Relaxed surfaces of Ca4CdSe5 (R3m)

Miller indices refer to the conventional cell with roughly a = 4.6 Å, c = 56.2 Å. A slab's termination, or an adsorbate's site, needn't be the most stable one. Unless it was free, the lattice is the bulk crystal's, which may come from another functional.

A (11-20) slab (20 Ca, 5 Cd and 25 Se atoms), relaxed in r2SCAN:
50
Lattice="7.9098 0 0 2.6366 18.7779 0 0 0 24.1534" pbc="T T F"
Se 5.427 1.016 7.441
Se 2.691 4.847 7.374
Se 7.909 8.776 7.379
Se 5.136 12.458 7.392
Ca 2.465 7.58 7.615
Ca 7.727 11.521 7.578
Ca 5.196 3.749 7.657
Se 2.619 15.907 7.698
Ca 2.639 18.68 7.724
Cd 4.908 14.852 8.293
Ca 4.143 0.063 9.742
Ca 1.441 3.909 9.704
Se 6.69 4.903 9.731
Ca 6.645 7.759 9.679
Se 3.949 8.642 9.738
Ca 3.892 11.479 9.715
Se 1.497 1.06 9.774
Se 9.152 12.458 9.781
Cd 9.243 15.12 9.875
Se 6.638 15.972 9.933
Ca 0.179 0.058 12.077
Se 5.442 1.06 12.077
Ca 5.413 3.918 12.077
Se 2.726 4.837 12.077
Ca 2.657 7.681 12.077
Se 7.901 8.662 12.077
Ca 7.828 11.51 12.077
Se 5.153 12.438 12.077
Cd 5.244 15.1 12.077
Se 2.662 15.967 12.077
Se 6.638 15.972 14.22
Cd 9.243 15.12 14.279
Ca 4.143 0.063 14.412
Se 1.497 1.06 14.379
Ca 1.441 3.909 14.449
Se 6.69 4.903 14.422
Se 3.949 8.642 14.415
Ca 3.892 11.479 14.438
Se 9.152 12.458 14.372
Ca 6.645 7.759 14.475
Cd 4.908 14.852 15.86
Ca 2.639 18.68 16.43
Ca 5.196 3.749 16.496
Ca 2.465 7.58 16.539
Se 2.619 15.907 16.456
Ca 7.727 11.521 16.575
Se 5.427 1.016 16.712
Se 2.691 4.847 16.779
Se 7.909 8.776 16.774
Se 5.136 12.458 16.762

A (0 1 -1 20) slab (20 Ca, 5 Cd and 25 Se atoms), relaxed in r2SCAN with the first 10 atoms held:
50
Lattice="4.5667 0 0 0 32.3693 0 0 0 24.4601" pbc="T T F"
Se 0 24.572 12.099
Ca 2.283 29.449 12.129
Ca 2.283 3.605 12.201
Cd 2.283 23.043 12.225
Se 0 31.105 12.182
Se 0 5.264 12.258
Ca 2.283 10.134 12.278
Se 0 11.792 12.335
Ca 2.283 16.662 12.354
Se 0 18.285 12.362
Se 0 5.397 7.547
Se 0 25.007 7.5
Se 0 11.898 7.569
Se 0 18.31 7.692
Se 0 30.712 7.689
Ca 2.283 3.919 7.803
Ca 2.283 10.405 7.798
Ca 2.283 16.828 7.897
Ca 2.283 23.643 8.143
Cd 2.283 29.546 8.268
Ca 0 0.265 9.802
Se 2.283 1.967 9.819
Ca 0 6.904 9.916
Se 2.283 8.571 9.913
Cd 0 26.125 9.854
Ca 0 13.366 9.964
Se 2.283 15.03 10.046
Ca 0 19.899 9.996
Se 2.283 21.556 10.015
Se 2.283 27.581 10.007
Se 2.283 21.426 14.347
Cd 0 19.961 14.41
Se 2.283 1.979 14.522
Ca 0 26.175 14.486
Se 2.283 27.853 14.48
Ca 0 0.303 14.568
Se 2.283 8.447 14.56
Ca 0 6.794 14.657
Ca 0 13.423 14.766
Se 2.283 15.161 14.761
Cd 2.283 17.392 16.131
Ca 2.283 23.136 16.589
Ca 2.283 29.646 16.629
Ca 2.283 3.753 16.695
Ca 2.283 10.231 16.718
Se 0 18.602 16.709
Se 0 24.622 16.826
Se 0 31.136 16.912
Se 0 5.234 16.989
Se 0 11.701 16.951

A (11-23) slab (20 Ca, 5 Cd and 25 Se atoms), relaxed in r2SCAN with the first 18 atoms held:
50
Lattice="7.9098 0 0 -1.3183 18.9162 0 0 0 26.0336" pbc="T T F"
Ca 6.591 6.795 11.145
Se 3.955 7.796 11.266
Ca 3.955 10.616 11.609
Se 1.318 11.557 11.724
Cd 1.318 14.186 12.043
Se 6.591 14.964 12.138
Ca 6.591 17.798 12.482
Se 3.955 18.794 12.604
Ca 5.273 2.698 12.946
Se 2.637 3.699 13.068
Ca 2.637 6.519 13.411
Se 0 7.52 13.533
Ca 0 10.34 13.876
Se 5.273 11.281 13.99
Cd 5.273 13.911 14.31
Se 2.637 14.689 14.405
Ca 2.637 17.522 14.749
Se 0 18.518 14.87
Se 5.205 0.657 7.835
Se 6.23 15.675 7.872
Ca 6.344 18.458 7.874
Ca 5.1 3.328 8.498
Se 2.515 4.226 8.476
Se -0.102 8.053 8.924
Ca 2.388 6.922 9.127
Se 5.089 11.703 9.275
Ca -0.231 10.734 9.499
Cd 0.216 15.978 9.495
Cd 5.209 14.18 9.867
Se 2.636 15.407 10.098
Ca 2.867 18.257 10.094
Se 0.048 18.855 10.159
Ca 1.347 2.943 10.675
Se 6.612 3.936 10.748
Se 6.776 3.348 15.258
Se 4.242 7.353 15.441
Ca 1.564 2.547 15.452
Ca 6.789 6.183 15.77
Cd 0.85 13.455 15.903
Ca 3.835 10.017 16.277
Se 1.068 10.942 16.452
Se 6.492 14.482 16.563
Ca 6.38 17.25 16.809
Se 3.895 18.338 17.118
Ca 5.284 2.206 17.328
Se 3.02 3.667 17.57
Ca 3.162 6.594 17.96
Se 0.382 6.881 18
Ca -0.623 9.36 18.37
Se 4.575 9.146 18.794

A (0 1 -1 11) slab (32 Ca, 8 Cd and 40 Se atoms), relaxed in r2SCAN with the first 28 atoms held:
80
Lattice="9.1334 0 0 2.2834 23.7254 0 0 0 27.5406" pbc="T T F"
Ca 4.567 4.824 11.87
Ca 9.133 4.824 11.87
Se 2.283 20.031 11.955
Se 6.85 20.031 11.955
Ca 4.567 18.431 12.385
Ca 9.133 18.431 12.385
Se 4.567 10.232 12.716
Se 9.133 10.232 12.716
Ca 2.283 8.676 13.18
Ca 6.85 8.676 13.18
Se 2.283 0.158 13.264
Se 6.85 0.158 13.264
Ca 2.283 22.279 13.691
Ca 6.85 22.279 13.691
Se 2.283 13.755 13.77
Se 6.85 13.755 13.77
Cd 4.567 12.328 14.334
Cd 9.133 12.328 14.334
Se 4.567 4.01 14.573
Se 9.133 4.01 14.573
Ca 2.283 2.406 15
Ca 6.85 2.406 15
Se 4.567 17.614 15.085
Se 9.133 17.614 15.085
Ca 2.283 16.013 15.515
Ca 6.85 16.013 15.515
Se 2.283 7.815 15.846
Se 6.85 7.815 15.846
Se 5.999 15.915 6.87
Se 4.664 8.82 8.369
Se 9.247 8.944 8.478
Cd 4.568 14.536 8.459
Cd 7.764 15.434 8.55
Se 9.109 22.527 8.837
Se 4.562 22.556 8.835
Ca 2.366 7.457 8.923
Ca 6.972 7.484 8.931
Se 2.584 12.914 9.237
Ca 6.826 21.196 9.343
Ca 2.278 21.246 9.373
Se 6.938 12.829 9.465
Ca 9.33 11.276 9.948
Ca 4.713 11.082 9.956
Se 4.559 2.736 10.144
Se 9.118 2.732 10.144
Ca 2.276 1.187 10.389
Ca 6.835 1.173 10.381
Se 9.079 16.033 10.739
Se 4.502 16.062 10.863
Cd 2.261 14.615 11.241
Cd 6.716 14.661 11.378
Se 2.287 6.445 11.533
Se 6.856 6.45 11.531
Ca 4.554 6.261 16.345
Ca 9.146 6.261 16.344
Se 2.282 21.336 16.416
Se 6.848 21.362 16.402
Cd 6.837 10.25 16.602
Se 4.567 11.391 16.76
Se 9.104 11.394 16.766
Ca 4.578 19.771 16.881
Ca 9.119 19.775 16.881
Cd 2.268 10.047 17.495
Ca 2.285 23.646 17.835
Se 2.29 1.474 17.869
Se 6.844 1.469 17.867
Ca 6.849 23.624 17.89
Se 2.277 15.312 18.278
Se 6.844 14.852 18.4
Ca 4.269 13.33 18.748
Ca 9.418 13.331 18.752
Se 9.13 5.442 19.05
Ca 2.285 4.026 19.112
Ca 6.849 4.015 19.116
Se 4.571 5.445 19.052
Ca 6.844 17.416 19.552
Se 4.642 19.074 19.6
Se 9.048 19.072 19.597
Se 2.277 11.514 19.744
Ca 2.279 17.697 19.669
